Relaxed structures: Pm-3m ErMg(110) on P-3m1 Sb2Te(0001)

4 cells of ErMg(110) on 5 of Sb2Te(0001), with [001] along [1-100]; the film is strained by +1.8% and −0.3% in the plane and +0.2% along its normal. The learned potential PET-MAD placed the film on the substrate, for up to three pairs of terminations. DFT then relaxed up to 6 Å on each side of the interface, with the rest of the substrate held and the rest of the film rigid, and the same atoms of each slab alone.

The interface (20 Er, 20 Mg, 30 Sb and 15 Te atoms), relaxed in r2SCAN+rVV10:
85
Lattice="0 7.4751 0 -10.7893 -3.7375 0 0 0 43.2" pbc="T T F"
Sb -10.785 -3.735 7.344
Sb -8.627 0.003 7.344
Sb -4.311 0.003 7.344
Sb -6.469 3.74 7.344
Sb -2.154 3.74 7.344
Sb -10.784 -1.238 8.859
Sb -6.468 -1.238 8.859
Sb -8.626 2.5 8.859
Sb -4.31 2.499 8.859
Sb -2.152 6.237 8.859
Sb -8.635 -2.494 11.161
Sb -6.477 1.243 11.161
Sb -2.162 1.243 11.161
Sb -4.319 4.981 11.161
Sb -0.004 4.981 11.161
Sb -8.632 0 12.675
Sb -4.316 0 12.675
Sb 0 0 12.675
Sb -6.474 3.737 12.675
Sb -2.158 3.737 12.675
Te -6.474 -1.246 15.226
Te -8.632 2.492 15.226
Te -4.316 2.492 15.226
Te 0 2.492 15.226
Te -2.158 6.229 15.226
Sb -8.632 -2.492 16.916
Sb -6.474 1.246 16.916
Sb -2.158 1.246 16.916
Sb -4.316 4.983 16.916
Sb 0 4.983 16.916
Te -4.327 -0.004 18.909
Te -6.506 3.759 18.891
Te -2.122 3.772 18.915
Te -8.616 0.028 19.007
Te -0.018 0.038 18.998
Sb -4.323 2.438 20.682
Sb -6.468 -1.271 20.761
Sb -8.565 2.419 20.82
Sb -0.052 2.417 20.815
Sb -2.148 6.197 20.779
Te -6.196 1.195 22.692
Te -2.369 1.218 22.696
Te -4.291 4.992 22.657
Te -8.695 -2.479 22.788
Te -10.598 1.242 22.803
Er -4.216 -0.496 24.895
Er -4.216 2.977 24.875
Er -9.598 -0.614 25.046
Er -9.621 3.113 25.035
Mg -6.85 4.985 25.115
Mg -1.594 4.987 25.142
Mg -6.96 1.267 25.343
Mg -1.463 1.266 25.321
Mg -4.215 4.997 27.541
Mg -4.222 1.264 27.62
Mg -9.633 -2.477 27.667
Er -6.916 -0.648 27.736
Mg -9.594 1.268 27.672
Er -6.92 3.186 27.743
Er -1.516 3.175 27.742
Er -1.524 6.838 27.735
Er -9.617 -0.604 30.333
Er -4.222 -0.605 30.333
Mg -6.92 1.264 30.333
Mg -1.525 1.264 30.333
Er -9.617 3.133 30.333
Er -4.222 3.133 30.333
Mg -6.92 5.002 30.333
Mg -1.525 5.002 30.333
Mg -9.611 -2.473 32.98
Mg -9.611 1.265 32.98
Mg -4.216 1.265 32.98
Mg -4.216 5.002 32.98
Er -6.918 -0.604 33.075
Er -6.918 3.133 33.075
Er -1.523 3.133 33.075
Er -1.523 6.871 33.075
Er -9.615 -0.603 35.599
Er -4.22 -0.603 35.599
Er -9.615 3.134 35.599
Er -4.22 3.134 35.599
Mg -6.917 1.266 35.771
Mg -1.523 1.266 35.771
Mg -6.917 5.004 35.771
Mg -1.523 5.004 35.771

The strained slab of Pm-3m ErMg(110) alone (20 Er and 20 Mg atoms), relaxed in r2SCAN+rVV10:
40
Lattice="0 7.4751 0 -10.7893 -3.7375 0 0 0 24" pbc="T T F"
Mg -6.907 1.299 6.56
Mg -1.512 1.299 6.56
Mg -6.907 5.037 6.56
Mg -1.512 5.037 6.56
Er -9.604 -0.57 6.878
Er -4.21 -0.57 6.878
Er -9.604 3.168 6.878
Er -4.21 3.168 6.878
Er -6.907 -0.57 9.23
Er -6.907 3.168 9.23
Er -1.512 3.168 9.23
Er -1.512 6.905 9.23
Mg -9.604 -2.438 9.43
Mg -9.604 1.299 9.43
Mg -4.21 1.299 9.43
Mg -4.209 5.037 9.43
Er -9.608 -0.57 12.005
Er -4.214 -0.57 12.005
Mg -6.911 1.299 12.005
Mg -1.516 1.299 12.005
Er -9.608 3.168 12.005
Er -4.214 3.168 12.005
Mg -6.911 5.037 12.005
Mg -1.516 5.037 12.005
Mg -9.602 -2.438 14.652
Er -6.909 -0.569 14.746
Mg -9.602 1.3 14.652
Mg -4.208 1.3 14.652
Er -6.909 3.168 14.746
Er -1.514 3.168 14.746
Mg -4.208 5.037 14.652
Er -1.514 6.906 14.746
Er -9.606 -0.569 17.27
Er -4.212 -0.569 17.27
Er -9.606 3.169 17.27
Er -4.212 3.169 17.27
Mg -6.909 1.301 17.443
Mg -1.514 1.301 17.443
Mg -6.909 5.038 17.443
Mg -1.514 5.038 17.443

The interface (20 Er, 20 Mg, 30 Sb and 15 Te atoms), relaxed in r2SCAN+rVV10:
85
Lattice="0 7.4751 0 -10.7893 -3.7375 0 0 0 43.2" pbc="T T F"
Te -6.473 -1.245 7.479
Te -8.631 2.493 7.479
Te -4.315 2.493 7.479
Te 0 2.493 7.479
Te -2.158 6.23 7.479
Sb -8.627 -2.487 9.157
Sb -10.785 1.25 9.157
Sb -6.469 1.25 9.157
Sb -2.153 1.25 9.157
Sb -4.311 4.988 9.157
Te -8.631 0.002 11.121
Te -4.315 0.002 11.121
Te 0.001 0.002 11.121
Te -6.473 3.739 11.121
Te -2.157 3.739 11.121
Sb -6.474 -1.246 13.04
Sb -8.632 2.492 13.04
Sb -4.316 2.492 13.04
Sb 0 2.492 13.04
Sb -2.158 6.229 13.04
Te -8.632 -2.492 14.73
Te -6.474 1.246 14.73
Te -2.158 1.246 14.73
Te -4.316 4.983 14.73
Te 0 4.983 14.73
Sb -8.632 0 17.281
Sb -4.316 0 17.281
Sb 0 0 17.281
Sb -6.474 3.737 17.281
Sb -2.158 3.737 17.281
Sb -6.49 -1.241 18.81
Sb -8.616 2.486 18.832
Sb -0.002 2.479 18.834
Sb -2.133 6.232 18.821
Sb -4.299 2.446 18.863
Sb -6.47 1.245 20.909
Sb -2.19 1.251 20.899
Sb -8.605 -2.523 21.021
Sb -0.058 4.944 21.045
Sb -4.339 4.99 21.02
Sb -4.315 0.031 22.52
Sb -8.622 -0.057 22.575
Sb -10.776 3.674 22.566
Sb -6.386 3.66 22.606
Sb -2.277 3.667 22.604
Er -4.32 5.212 24.72
Er -9.619 -2.163 24.895
Er -9.791 1.585 24.897
Mg -1.688 -0.235 25.049
Mg -6.946 -0.236 25.058
Er -4.31 1.65 25.057
Mg -7.072 3.361 25.272
Mg -1.55 3.361 25.264
Mg -4.318 -0.362 27.528
Mg -9.734 -0.291 27.555
Mg -9.693 3.45 27.561
Mg -4.322 3.519 27.594
Er -7.031 -2.116 27.67
Er -7.006 1.535 27.708
Er -1.639 1.533 27.703
Er -1.611 5.363 27.663
Er -9.724 -2.163 30.276
Mg -7.027 -0.294 30.276
Mg -1.632 -0.294 30.276
Er -9.724 1.575 30.276
Er -4.33 1.575 30.276
Mg -7.027 3.444 30.276
Mg -1.632 3.444 30.276
Er -4.33 5.312 30.276
Mg -9.719 -0.293 32.923
Mg -4.324 -0.293 32.923
Mg -9.719 3.444 32.923
Mg -4.324 3.444 32.923
Er -7.025 -2.162 33.018
Er -7.025 1.575 33.018
Er -1.631 1.575 33.018
Er -1.631 5.313 33.018
Er -9.722 -2.161 35.542
Er -9.722 1.576 35.542
Er -4.327 1.576 35.542
Er -4.327 5.314 35.542
Mg -7.025 -0.292 35.714
Mg -1.63 -0.292 35.714
Mg -7.025 3.446 35.714
Mg -1.63 3.446 35.714
